Relaxed structures from a DFT study of these cases:
- tetrakis(dimethylamido)hafnium adsorbed on a full inhibitor layer of CF3COOH (bound by CF3COOH → C2O2F3* + ½ H2; 6.1 per nm²) on bare Cu(111)
- the reaction Hf(NMe2)4 → C8H23HfN4* + H* (by C-H scission; Hf(NMe2)4 = tetrakis(dimethylamido)hafnium) at a full inhibitor layer of CF3COOH (bound by CF3COOH → C2O2F3* + ½ H2; 6.1 per nm²) on bare Cu(111)
- the reaction [C2F3O2]* + Hf(NMe2)4 → NMe2* + [C2F3O2]Hf(NMe2)3* (Hf(NMe2)4 = tetrakis(dimethylamido)hafnium) at a full inhibitor layer of CF3COOH (bound by CF3COOH → C2O2F3* + ½ H2; 6.1 per nm²) on bare Cu(111)
- the reaction Hf(NMe2)4 → Hf(NMe2)3* + NMe2* (Hf(NMe2)4 = tetrakis(dimethylamido)hafnium) at a full inhibitor layer of CF3COOH (bound by CF3COOH → C2O2F3* + ½ H2; 6.1 per nm²) on bare Cu(111)
- tetrakis(dimethylamido)hafnium adsorbed on a full inhibitor layer of CF3COOH (bound by CF3COOH → C2O2F3* + ½ H2; 6.1 per nm²), less one molecule per cell, on bare Cu(111)
- the reaction Hf(NMe2)4 → C8H23HfN4* + H* (by C-H scission; Hf(NMe2)4 = tetrakis(dimethylamido)hafnium) at a full inhibitor layer of CF3COOH (bound by CF3COOH → C2O2F3* + ½ H2; 6.1 per nm²), less one molecule per cell, on bare Cu(111)

They can include metastable forms and reference structures, such as a clean host or a free molecule. Learned potentials proposed many of the starting structures, and made any amorphous part.

A slab (C26Cu108F27H24HfN4O18), relaxed in r2SCAN+rVV10 with the first 54 atoms held:
208
Lattice="13.0813 0 0 -6.5407 11.3288 0 0 0 30" pbc="T T F"
Cu 2.907 0 6
Cu 7.267 0 6
Cu 11.628 0 6
Cu 0.727 1.259 6
Cu 5.087 1.259 6
Cu 9.448 1.259 6
Cu -1.454 2.518 6
Cu 2.907 2.518 6
Cu 7.267 2.518 6
Cu 0.727 3.776 6
Cu 5.087 3.776 6
Cu 9.448 3.776 6
Cu -1.454 5.035 6
Cu 2.907 5.035 6
Cu 7.267 5.035 6
Cu -3.634 6.294 6
Cu 0.727 6.294 6
Cu 5.087 6.294 6
Cu -1.454 7.553 6
Cu 2.907 7.553 6
Cu 7.267 7.553 6
Cu -3.634 8.811 6
Cu 0.727 8.811 6
Cu 5.087 8.811 6
Cu -5.814 10.07 6
Cu -1.453 10.07 6
Cu 2.907 10.07 6
Cu 1.454 0 8.056
Cu 5.814 0 8.056
Cu 10.174 0 8.056
Cu -0.727 1.259 8.056
Cu 3.634 1.259 8.056
Cu 7.994 1.259 8.056
Cu 1.454 2.518 8.056
Cu 5.814 2.518 8.056
Cu 10.174 2.518 8.056
Cu -0.727 3.776 8.056
Cu 3.634 3.776 8.056
Cu 7.994 3.776 8.056
Cu -2.907 5.035 8.056
Cu 1.454 5.035 8.056
Cu 5.814 5.035 8.056
Cu -0.727 6.294 8.056
Cu 3.634 6.294 8.056
Cu 7.994 6.294 8.056
Cu -2.907 7.553 8.056
Cu 1.454 7.553 8.056
Cu 5.814 7.553 8.056
Cu -5.087 8.811 8.056
Cu -0.727 8.811 8.056
Cu 3.634 8.811 8.056
Cu -2.907 10.07 8.056
Cu 1.454 10.07 8.056
Cu 5.814 10.07 8.056
Cu 6.534 1.244 10.121
Cu 2.15 1.261 10.122
Cu 10.888 1.255 10.095
Cu -0.005 2.492 10.127
Cu 4.345 2.484 10.095
Cu 8.692 2.475 10.121
Cu 2.175 3.759 10.135
Cu 6.547 3.76 10.097
Cu 10.883 3.753 10.066
Cu -0.003 5.008 10.119
Cu 4.342 5.035 10.095
Cu 8.696 5.044 10.12
Cu -2.188 6.251 10.099
Cu 6.523 6.264 10.094
Cu -4.341 7.532 10.108
Cu 0.007 7.532 10.093
Cu 4.319 7.533 10.093
Cu -2.189 8.813 10.098
Cu 6.522 8.799 10.093
Cu -4.385 10.021 10.12
Cu 4.345 10.031 10.092
Cu -0.003 10.054 10.118
Cu -2.2 11.312 10.066
Cu 2.177 11.308 10.127
Cu 6.549 11.305 10.097
Cu 2.159 6.263 10.159
Cu 2.157 8.801 10.156
Cu 5.078 3.757 12.039
Cu 9.388 3.767 12.046
Cu -1.486 7.53 12.037
Cu 7.302 7.528 12.041
Cu -3.696 11.293 12.046
Cu 5.079 11.303 12.036
Cu 5.051 1.225 12.107
Cu 11.591 2.508 12.113
Cu 0.761 3.737 12.148
Cu -1.505 4.992 12.113
Cu 5.089 6.285 12.108
Cu 5.089 8.77 12.11
Cu -1.506 10.067 12.109
Cu 0.764 11.318 12.131
Cu 0.677 1.209 12.198
Cu 9.46 1.284 12.175
Cu 2.917 2.447 12.175
Cu 7.218 2.518 12.189
Cu 2.938 5.004 12.188
Cu 7.236 5.047 12.191
Cu 0.658 6.253 12.172
Cu 9.455 6.265 12.199
Cu 2.833 7.529 12.158
Cu -3.626 8.797 12.2
Cu 0.657 8.802 12.178
Cu 7.233 10.008 12.188
Cu 2.936 10.053 12.168
O 4.954 0.006 13.824
O -1.603 3.765 13.836
O 5.198 7.545 13.835
O 7.176 0.003 14.126
O 9.728 1.203 14.145
O 3.183 2.51 14.141
O 0.616 3.72 14.149
O 3.355 4.757 14.121
O 0.292 6.403 14.125
O 0.309 8.65 14.141
O 3.37 10.285 14.089
O 0.461 0.986 14.173
O 7.014 2.728 14.161
O 7.157 4.974 14.182
O -3.433 6.409 14.174
O 2.978 7.527 14.16
O -3.446 8.663 14.178
O 7.117 10.067 14.179
C -0.527 11.324 14.536
C -0.549 3.745 14.555
C 4.147 7.528 14.557
C 9.83 0.072 14.661
C 3.282 3.633 14.676
C 7.19 3.842 14.71
C -3.545 7.534 14.712
C 0.293 7.523 14.681
C -5.916 11.195 14.713
C -0.793 11.272 16.047
C -0.824 3.74 16.069
C 4.43 7.487 16.068
C 9.978 0.005 16.195
C 3.416 3.662 16.215
C 7.636 3.786 16.191
F 8.978 3.786 16.193
C -4.004 7.528 16.19
C 0.198 7.505 16.223
F 7.734 7.528 16.171
C -5.455 11.235 16.19
F -4.114 11.23 16.167
F -1.471 10.15 16.322
F 4.998 0.983 16.419
F 11.529 2.663 16.381
F -1.52 4.826 16.407
F 5.127 6.382 16.352
F 5.16 8.545 16.429
F 4.729 3.674 16.521
F 4.759 11.291 16.473
F -1.105 7.505 16.573
F 2.865 4.755 16.734
F 0.759 6.416 16.737
F 2.887 10.229 16.695
F 0.684 1.01 16.821
F 9.454 1.054 16.811
F 2.869 2.598 16.793
F 7.22 2.678 16.8
F 0.296 3.711 16.784
F 3.313 7.48 16.789
F 0.77 8.573 16.768
F 0.325 11.279 16.76
F 7.216 4.834 16.895
F -3.596 6.449 16.853
F -3.597 8.605 16.862
F -5.868 10.183 16.896
H -2.55 10.693 18.286
H 6.382 6.857 18.383
H 11.715 1.519 18.573
H 2.893 0.636 18.82
H 7.941 7.192 19.132
H 4.388 8.31 19.061
H 11.027 0.017 19.192
C -3.032 11.132 19.164
C 6.867 7.147 19.321
H 0.857 2.263 19.396
H -2.597 8.493 19.375
C 11.604 0.901 19.47
H 4.303 0.203 19.813
N 6.376 8.419 19.798
N -3.827 10.143 19.855
N -0.191 0.524 20.011
H 6.675 6.345 20.05
C 4.941 8.431 20.002
H 11.018 1.476 20.201
C -3.042 8.991 20.247
C 0.639 1.68 20.301
Hf -5.79 10.118 20.401
H 4.62 9.381 20.451
H 1.603 1.374 20.732
H 4.625 7.63 20.685
H -3.66 8.253 20.772
H -2.225 9.274 20.927
H 0.158 2.351 21.028
H 7.592 7.827 22.365
N 7.319 9.905 22.463
H 0.51 0.603 22.928
C 7.533 8.629 23.104
C -5.855 10.977 23.424
H -4.619 8.625 23.695
H 6.713 8.383 23.794
H -4.935 11.065 24.022
H 6.4 10.808 24.131

A slab (C26Cu108F27H24HfN4O18), relaxed in r2SCAN+rVV10 with the first 54 atoms held:
208
Lattice="13.0813 0 0 -6.5407 11.3288 0 0 0 30" pbc="T T F"
Cu 2.907 0 6
Cu 7.267 0 6
Cu 11.628 0 6
Cu 0.727 1.259 6
Cu 5.087 1.259 6
Cu 9.448 1.259 6
Cu -1.454 2.518 6
Cu 2.907 2.518 6
Cu 7.267 2.518 6
Cu 0.727 3.776 6
Cu 5.087 3.776 6
Cu 9.448 3.776 6
Cu -1.454 5.035 6
Cu 2.907 5.035 6
Cu 7.267 5.035 6
Cu -3.634 6.294 6
Cu 0.727 6.294 6
Cu 5.087 6.294 6
Cu -1.454 7.553 6
Cu 2.907 7.553 6
Cu 7.267 7.553 6
Cu -3.634 8.811 6
Cu 0.727 8.811 6
Cu 5.087 8.811 6
Cu -5.814 10.07 6
Cu -1.453 10.07 6
Cu 2.907 10.07 6
Cu 1.454 0 8.056
Cu 5.814 0 8.056
Cu 10.174 0 8.056
Cu -0.727 1.259 8.056
Cu 3.634 1.259 8.056
Cu 7.994 1.259 8.056
Cu 1.454 2.518 8.056
Cu 5.814 2.518 8.056
Cu 10.174 2.518 8.056
Cu -0.727 3.776 8.056
Cu 3.634 3.776 8.056
Cu 7.994 3.776 8.056
Cu -2.907 5.035 8.056
Cu 1.454 5.035 8.056
Cu 5.814 5.035 8.056
Cu -0.727 6.294 8.056
Cu 3.634 6.294 8.056
Cu 7.994 6.294 8.056
Cu -2.907 7.553 8.056
Cu 1.454 7.553 8.056
Cu 5.814 7.553 8.056
Cu -5.087 8.811 8.056
Cu -0.727 8.811 8.056
Cu 3.634 8.811 8.056
Cu -2.907 10.07 8.056
Cu 1.454 10.07 8.056
Cu 5.814 10.07 8.056
Cu 6.537 1.245 10.129
Cu 2.15 1.252 10.106
Cu 10.887 1.261 10.097
Cu -0.006 2.495 10.124
Cu 4.357 2.497 10.11
Cu 8.688 2.478 10.123
Cu 2.175 3.753 10.12
Cu 6.529 3.763 10.131
Cu 10.884 3.755 10.07
Cu -0.003 5.012 10.121
Cu 4.357 5.035 10.09
Cu 8.698 5.042 10.116
Cu -2.184 6.252 10.1
Cu 2.156 6.271 10.144
Cu 6.531 6.266 10.089
Cu -4.336 7.531 10.106
Cu 0.007 7.537 10.093
Cu 4.319 7.538 10.087
Cu -2.184 8.818 10.099
Cu 6.522 8.8 10.09
Cu -4.384 10.018 10.113
Cu 4.341 10.037 10.095
Cu 0 10.059 10.123
Cu -2.195 11.317 10.065
Cu 2.177 11.31 10.139
Cu 6.545 11.304 10.091
Cu 2.162 8.805 10.163
Cu 9.39 3.767 12.046
Cu -1.477 7.532 12.038
Cu 7.312 7.536 12.038
Cu -3.695 11.281 12.036
Cu 5.075 11.306 12.037
Cu 5.049 1.222 12.11
Cu 2.892 2.412 12.143
Cu 11.596 2.515 12.12
Cu 0.777 3.743 12.148
Cu 5.051 3.783 12.118
Cu -1.499 4.991 12.119
Cu 2.915 5.022 12.127
Cu 5.103 6.32 12.084
Cu 5.088 8.785 12.108
Cu -1.497 10.07 12.119
Cu 0.667 1.208 12.176
Cu 9.461 1.282 12.177
Cu 7.211 2.524 12.203
Cu 7.25 5.057 12.182
Cu -3.615 6.266 12.198
Cu 0.66 6.257 12.181
Cu 2.842 7.513 12.163
Cu -3.618 8.797 12.19
Cu 0.671 8.804 12.173
Cu 2.938 10.047 12.193
Cu 7.235 10.009 12.179
Cu 0.765 11.324 12.153
O -1.548 3.746 13.845
O 5.225 7.494 13.833
O -1.596 11.305 13.844
O 4.012 4.453 13.898
O 0.406 0.998 14.146
O 9.761 1.189 14.134
O 3.124 2.403 14.143
O 0.28 6.429 14.142
O 0.366 8.675 14.132
O 3.337 10.265 14.136
O 7.164 0.029 14.155
O 7.016 2.759 14.177
O 0.674 3.757 14.157
O 7.203 5.002 14.165
O -3.402 6.421 14.172
O 3.01 7.381 14.172
O -3.411 8.675 14.164
O 7.159 10.085 14.169
C 6 0.009 14.561
C 3.529 3.488 14.577
C -0.493 3.763 14.563
C 4.181 7.467 14.561
C 9.834 0.068 14.679
C 7.212 3.878 14.711
C -3.516 7.549 14.704
C 0.311 7.556 14.685
C -5.913 11.22 14.692
C 5.727 0.04 16.076
C -0.776 3.795 16.077
C 3.479 3.757 16.092
C 4.467 7.572 16.07
F 7.752 7.558 16.144
F -4.087 11.264 16.121
C 9.964 0.062 16.218
C 7.648 3.844 16.196
F 8.99 3.823 16.206
C -3.985 7.556 16.178
C 0.201 7.575 16.226
C -5.429 11.287 16.157
F 2.867 4.92 16.324
F 5.164 8.692 16.299
F 5.004 1.13 16.373
F -1.493 2.721 16.425
F -1.488 4.883 16.377
F -1.525 10.294 16.431
F 11.279 0.043 16.533
F 5.203 6.535 16.472
F 4.73 3.843 16.572
F -1.105 7.578 16.559
F 0.758 8.665 16.745
F 6.843 0.066 16.791
F 0.735 1.085 16.762
F 9.425 1.135 16.778
F 2.846 2.8 16.754
F 7.21 2.755 16.826
F 0.341 3.805 16.797
F 0.765 6.507 16.778
F 3.354 7.608 16.794
F -3.587 8.642 16.839
F 2.864 10.307 16.751
F 7.238 4.912 16.874
F -3.583 6.486 16.854
F -5.848 10.26 16.893
H 3.276 0.855 18.265
H 6.638 8.117 18.354
H 4.521 9.462 18.544
H 12.521 0.966 18.824
H -2.743 9.861 18.956
H 2.142 1.807 19.234
C 2.939 1.063 19.286
H -0.413 2.664 19.281
C 6.737 8.221 19.441
H 11.135 1.799 19.526
C -0.852 1.703 19.583
C 4.707 9.501 19.623
H 7.807 8.2 19.671
H 3.794 1.508 19.818
H 6.273 7.337 19.901
N 6.125 9.446 19.916
N -4.059 11.186 19.938
C -3.029 10.171 19.969
H 4.268 10.424 20.009
H 4.176 8.653 20.078
H -3.365 9.285 20.515
H -2.12 10.542 20.466
Hf -5.894 10.906 20.844
N -0.41 1.293 20.907
H -0.381 3.219 21.774
C -0.802 2.218 21.942
H 11.187 2.329 21.985
H 6.967 8.235 22.62
N -5.458 10.216 22.707
H -0.464 1.867 22.919
H 1.893 0.796 23.073
C 7.466 8.915 23.311
H -4.644 8.478 23.587
C -4.773 11.155 23.571
H -3.77 10.8 23.845
H 6.864 8.966 24.229
H 1.212 0.005 24.503

A slab (C26Cu108F27H24HfN4O18), relaxed in r2SCAN+rVV10 with the first 54 atoms held:
208
Lattice="13.0813 0 0 -6.5407 11.3288 0 0 0 30" pbc="T T F"
Cu 2.907 0 6
Cu 7.267 0 6
Cu 11.628 0 6
Cu 0.727 1.259 6
Cu 5.087 1.259 6
Cu 9.448 1.259 6
Cu -1.454 2.518 6
Cu 2.907 2.518 6
Cu 7.267 2.518 6
Cu 0.727 3.776 6
Cu 5.087 3.776 6
Cu 9.448 3.776 6
Cu -1.454 5.035 6
Cu 2.907 5.035 6
Cu 7.267 5.035 6
Cu -3.634 6.294 6
Cu 0.727 6.294 6
Cu 5.087 6.294 6
Cu -1.454 7.553 6
Cu 2.907 7.553 6
Cu 7.267 7.553 6
Cu -3.634 8.811 6
Cu 0.727 8.811 6
Cu 5.087 8.811 6
Cu -5.814 10.07 6
Cu -1.453 10.07 6
Cu 2.907 10.07 6
Cu 1.454 0 8.056
Cu 5.814 0 8.056
Cu 10.174 0 8.056
Cu -0.727 1.259 8.056
Cu 3.634 1.259 8.056
Cu 7.994 1.259 8.056
Cu 1.454 2.518 8.056
Cu 5.814 2.518 8.056
Cu 10.174 2.518 8.056
Cu -0.727 3.776 8.056
Cu 3.634 3.776 8.056
Cu 7.994 3.776 8.056
Cu -2.907 5.035 8.056
Cu 1.454 5.035 8.056
Cu 5.814 5.035 8.056
Cu -0.727 6.294 8.056
Cu 3.634 6.294 8.056
Cu 7.994 6.294 8.056
Cu -2.907 7.553 8.056
Cu 1.454 7.553 8.056
Cu 5.814 7.553 8.056
Cu -5.087 8.811 8.056
Cu -0.727 8.811 8.056
Cu 3.634 8.811 8.056
Cu -2.907 10.07 8.056
Cu 1.454 10.07 8.056
Cu 5.814 10.07 8.056
Cu 6.55 6.254 10.026
Cu 4.353 7.537 10.038
Cu 0.016 0.01 10.097
Cu 2.173 1.29 10.112
Cu 6.543 1.25 10.116
Cu 10.883 1.262 10.104
Cu 4.372 2.512 10.125
Cu 8.699 2.501 10.142
Cu 6.519 3.772 10.141
Cu -0.008 5.013 10.147
Cu 4.341 4.973 10.06
Cu 2.163 6.241 10.108
Cu -4.338 7.533 10.085
Cu -0.017 7.504 10.101
Cu -2.178 8.787 10.135
Cu 2.174 8.807 10.071
Cu 6.528 8.819 10.083
Cu -4.38 10.037 10.108
Cu 4.342 10.044 10.105
Cu -0.021 10.064 10.073
Cu -2.2 11.318 10.059
Cu 2.176 11.299 10.135
Cu -0.025 2.509 10.184
Cu 10.874 3.746 10.172
Cu 2.161 3.758 10.155
Cu 8.708 5.02 10.174
Cu -2.185 6.277 10.156
Cu 5.053 6.251 11.93
Cu 2.905 7.535 12.018
Cu 7.262 7.531 11.993
Cu 0.747 8.814 12.016
Cu -3.673 11.323 12.036
Cu 5.086 11.27 12.036
Cu 5.047 1.216 12.074
Cu 9.432 1.191 12.132
Cu 7.168 2.509 12.135
Cu -1.463 5.018 12.138
Cu 2.966 5.048 12.149
Cu 5.086 8.74 12.117
Cu -1.489 10.076 12.1
Cu 0.741 11.259 12.141
Cu 0.75 1.236 12.191
Cu 2.975 2.526 12.161
Cu 0.744 3.769 12.219
Cu 9.375 3.755 12.202
Cu 7.16 5.09 12.188
Cu -3.645 6.315 12.188
Cu 0.771 6.311 12.201
Cu -1.403 7.582 12.212
Cu -3.657 8.829 12.164
Cu 7.218 10.031 12.168
Cu 11.602 2.429 12.253
Cu 2.941 9.972 12.252
O 4.829 0.004 13.84
H 6.761 5.268 13.823
Cu 6.121 6.626 14.016
O 9.517 0.918 14.077
O 1.225 0.979 14.113
O 7.008 2.708 14.097
O 3.408 2.751 14.081
O -1.402 4.943 14.067
O 3.407 5.004 14.102
O -3.748 6.565 14.143
O 5.095 8.224 14.148
O 0.507 11.14 14.128
O 9.038 3.7 14.153
O 0.554 3.831 14.22
O 0.985 6.79 14.183
O -0.917 7.998 14.176
O -3.587 8.814 14.162
O 7.081 10.165 14.165
O 11.529 1.901 14.287
O 3.161 9.312 14.415
C 5.896 0.008 14.53
C 3.349 3.867 14.626
C 10.548 1.248 14.7
C 7.982 3.268 14.652
C -0.497 4.328 14.672
C 0.122 7.531 14.7
C -3.657 7.687 14.688
C -5.57 11.221 14.675
C 4.101 8.646 14.832
C 5.691 0.306 16.025
F 4.976 10.919 16.035
C 10.644 0.632 16.12
F 0.866 9.263 16.117
F 4.902 1.37 16.187
C 7.883 3.492 16.174
C 3.069 3.863 16.158
C -0.778 4.24 16.184
C -3.731 7.626 16.227
C 0.39 8.012 16.152
C -5.257 11.198 16.19
C 4.19 8.212 16.311
F -2.06 3.982 16.423
F 3.903 6.898 16.408
F -3.939 11.325 16.375
F 9.485 0.147 16.541
F 8.229 4.748 16.488
F 2.198 4.813 16.479
F 6.848 0.55 16.647
F 2.626 2.699 16.587
F 6.644 3.303 16.644
F 8.042 7.425 16.567
F -1.432 10.593 16.63
F -3.034 6.609 16.725
F 0.687 0.88 16.831
F 8.702 2.67 16.841
F -0.035 3.323 16.799
F -0.507 5.431 16.76
F 1.298 7.258 16.782
F 5.444 8.357 16.774
F -3.332 8.737 16.826
F -5.651 10.065 16.776
F 4.203 4.144 16.914
F -0.719 8.019 16.892
F 11.117 1.455 17.05
F 3.379 8.884 17.114
H 6.559 5.055 18.117
H 6.775 6.891 18.373
C 6.179 5.992 18.513
H 0.831 4.973 18.623
H 5.336 0.574 18.661
H 3.766 1.303 18.902
H 0.614 2.436 18.863
H 7.326 1.834 19
N 5.054 6.012 19.106
H 3.591 7.498 19.122
C 4.762 1.198 19.348
H 2.18 5.756 19.424
H 5.236 8.098 19.411
N 5.402 2.496 19.525
C 1.467 4.918 19.507
N 2.173 3.65 19.599
C 4.541 7.282 19.612
C 1.279 2.519 19.726
Hf 4.123 4.026 19.659
H 1.842 1.589 19.809
C 6.815 2.37 19.808
H 7.288 3.352 19.896
H 4.665 0.651 20.297
H 0.854 5.111 20.399
H 0.657 2.62 20.627
H 7 1.827 20.746
H 4.361 7.18 20.682
H 6.378 4.709 21.426
N 4.276 4.629 21.586
H 2.255 4.622 22.139
C 5.585 4.846 22.166
C 3.233 4.834 22.567
H 5.684 5.866 22.567
H 3.23 5.868 22.945
H 5.785 4.149 22.991
H 3.372 4.178 23.437

A slab (C26Cu108F27H24HfN4O18), relaxed in r2SCAN+rVV10 with the first 54 atoms held:
208
Lattice="13.0813 0 0 -6.5407 11.3288 0 0 0 30" pbc="T T F"
Cu 2.907 0 6
Cu 7.267 0 6
Cu 11.628 0 6
Cu 0.727 1.259 6
Cu 5.087 1.259 6
Cu 9.448 1.259 6
Cu -1.454 2.518 6
Cu 2.907 2.518 6
Cu 7.267 2.518 6
Cu 0.727 3.776 6
Cu 5.087 3.776 6
Cu 9.448 3.776 6
Cu -1.454 5.035 6
Cu 2.907 5.035 6
Cu 7.267 5.035 6
Cu -3.634 6.294 6
Cu 0.727 6.294 6
Cu 5.087 6.294 6
Cu -1.454 7.553 6
Cu 2.907 7.553 6
Cu 7.267 7.553 6
Cu -3.634 8.811 6
Cu 0.727 8.811 6
Cu 5.087 8.811 6
Cu -5.814 10.07 6
Cu -1.453 10.07 6
Cu 2.907 10.07 6
Cu 1.454 0 8.056
Cu 5.814 0 8.056
Cu 10.174 0 8.056
Cu -0.727 1.259 8.056
Cu 3.634 1.259 8.056
Cu 7.994 1.259 8.056
Cu 1.454 2.518 8.056
Cu 5.814 2.518 8.056
Cu 10.174 2.518 8.056
Cu -0.727 3.776 8.056
Cu 3.634 3.776 8.056
Cu 7.994 3.776 8.056
Cu -2.907 5.035 8.056
Cu 1.454 5.035 8.056
Cu 5.814 5.035 8.056
Cu -0.727 6.294 8.056
Cu 3.634 6.294 8.056
Cu 7.994 6.294 8.056
Cu -2.907 7.553 8.056
Cu 1.454 7.553 8.056
Cu 5.814 7.553 8.056
Cu -5.087 8.811 8.056
Cu -0.727 8.811 8.056
Cu 3.634 8.811 8.056
Cu -2.907 10.07 8.056
Cu 1.454 10.07 8.056
Cu 5.814 10.07 8.056
Cu 4.349 4.974 10.032
Cu 6.537 6.263 10.019
Cu 4.36 0.005 10.062
Cu 2.156 1.263 10.101
Cu 6.545 1.251 10.149
Cu 4.382 2.507 10.107
Cu 2.148 3.749 10.077
Cu 6.526 3.747 10.108
Cu 2.163 6.249 10.094
Cu -0.014 7.508 10.097
Cu 4.36 7.543 10.055
Cu 8.734 7.519 10.075
Cu -2.168 8.778 10.084
Cu 2.184 8.815 10.078
Cu 6.524 8.822 10.087
Cu -4.382 10.053 10.064
Cu 0.006 10.077 10.074
Cu 4.347 10.072 10.147
Cu 13.062 0 10.154
Cu 10.881 1.261 10.167
Cu -0.024 2.498 10.185
Cu 8.713 2.501 10.181
Cu 10.869 3.759 10.163
Cu -0.022 5.012 10.154
Cu 8.713 5.029 10.18
Cu -2.199 6.284 10.179
Cu 2.175 11.312 10.199
Cu 2.946 5.005 12.049
Cu 5.027 6.231 11.96
Cu 2.901 7.505 12.027
Cu 7.274 7.519 11.988
Cu 0.731 8.815 12.021
Cu -1.483 10.051 12.04
Cu -3.628 11.295 12.037
Cu 5.029 1.216 12.124
Cu 2.93 2.497 12.055
Cu 7.153 5.045 12.111
Cu -3.621 8.809 12.061
Cu 5.106 8.75 12.116
Cu 7.303 10.003 12.14
Cu 0.77 1.224 12.227
Cu 9.408 1.215 12.237
Cu 7.186 2.525 12.164
Cu 11.606 2.529 12.228
Cu 0.739 3.776 12.189
Cu 9.368 3.807 12.236
Cu -1.484 5.071 12.163
Cu 0.762 6.305 12.181
Cu -1.432 7.599 12.213
Cu 0.681 11.276 12.233
Cu 5.083 11.302 12.178
Cu 9.388 6.349 12.298
Cu 2.899 9.954 12.259
H 5.63 5.203 13.151
O 3.364 3.708 13.679
Cu 6.248 6.422 13.944
O 4.84 1.028 14.081
O 7.077 2.822 14.116
O -1.412 5.05 14.11
O 0.966 6.758 14.135
O -0.898 8.031 14.126
O 5.129 8.327 14.08
O -5.471 9.995 14.099
O 4.965 11.32 14.144
O 1.191 0.919 14.185
O 9.491 0.999 14.221
O -1.392 2.8 14.205
O 1.192 3.859 14.213
O 9.023 3.953 14.229
O -3.651 6.976 14.241
O 0.232 11.192 14.19
O 3.075 9.19 14.369
C 2.391 3.777 14.493
C 5.772 0.432 14.671
C 10.487 0.434 14.718
C 7.999 3.425 14.707
C -1.324 3.947 14.689
C 0.109 7.507 14.655
C 4.088 8.588 14.748
C -5.398 11.1 14.681
C 8.661 7.037 15.218
O 7.429 6.851 15.295
C 2.777 3.733 15.985
F 3.811 6.625 15.961
C 0.368 7.918 16.124
C 4.138 7.932 16.148
C 5.616 0.334 16.205
C 7.844 3.518 16.244
C -1.082 4.031 16.209
F 4.083 3.962 16.154
F 0.907 9.14 16.158
C -5.308 11.023 16.221
C 10.46 0.218 16.25
F 2.497 2.534 16.508
F -0.538 5.203 16.548
F -3.224 8.621 16.5
F -1.466 10.484 16.525
F -0.252 3.07 16.627
F 6.544 3.454 16.596
C -3.776 7.409 16.573
F 4.771 10.568 16.603
F -4.036 11.209 16.615
F 4.807 1.292 16.687
F 2.109 4.643 16.707
F 8.323 4.656 16.747
F 1.21 7.071 16.731
F 5.358 7.948 16.683
F 7.371 9.842 16.687
F 2.71 11.205 16.68
F 6.779 0.444 16.846
F 0.493 0.643 16.804
F 8.474 2.509 16.846
F 10.841 1.319 16.908
F -2.226 3.906 16.896
F -2.83 6.524 16.905
F -0.745 7.951 16.854
F 3.301 8.443 17.043
F 8.412 7.423 17.575
H 5.474 5.246 18.165
H 5.248 3.028 18.309
H 3.937 6.128 18.301
H 0.902 3.334 18.749
H -0.632 6.422 18.691
C 4.646 5.491 18.83
H 1.197 1.61 18.913
C 4.36 3.145 18.924
H 1.489 7.703 19.066
H 3.811 2.256 19.225
N 3.934 4.293 19.28
C 0.748 2.471 19.418
H -0.335 2.314 19.475
H -0.91 4.95 19.628
C -0.503 5.961 19.672
H 5.013 6.033 19.704
N 0.896 5.927 20.06
C 1.513 7.248 20.06
H -1.091 6.538 20.398
H 2.571 7.186 20.362
Hf 2.17 4.516 20.638
N 1.348 2.71 20.73
H 1.018 7.926 20.768
H 1.63 0.685 21.24
C 1.184 1.604 21.643
H 0.122 1.397 21.827
H 3.894 3.093 22.245
N 3.031 5.017 22.383
H 1.657 1.827 22.601
H 2.339 6.943 22.826
C 3.88 3.963 22.916
H 4.919 4.3 23.031
C 2.994 6.178 23.244
H 3.994 6.614 23.372
H 3.529 3.61 23.894
H 2.618 5.92 24.243
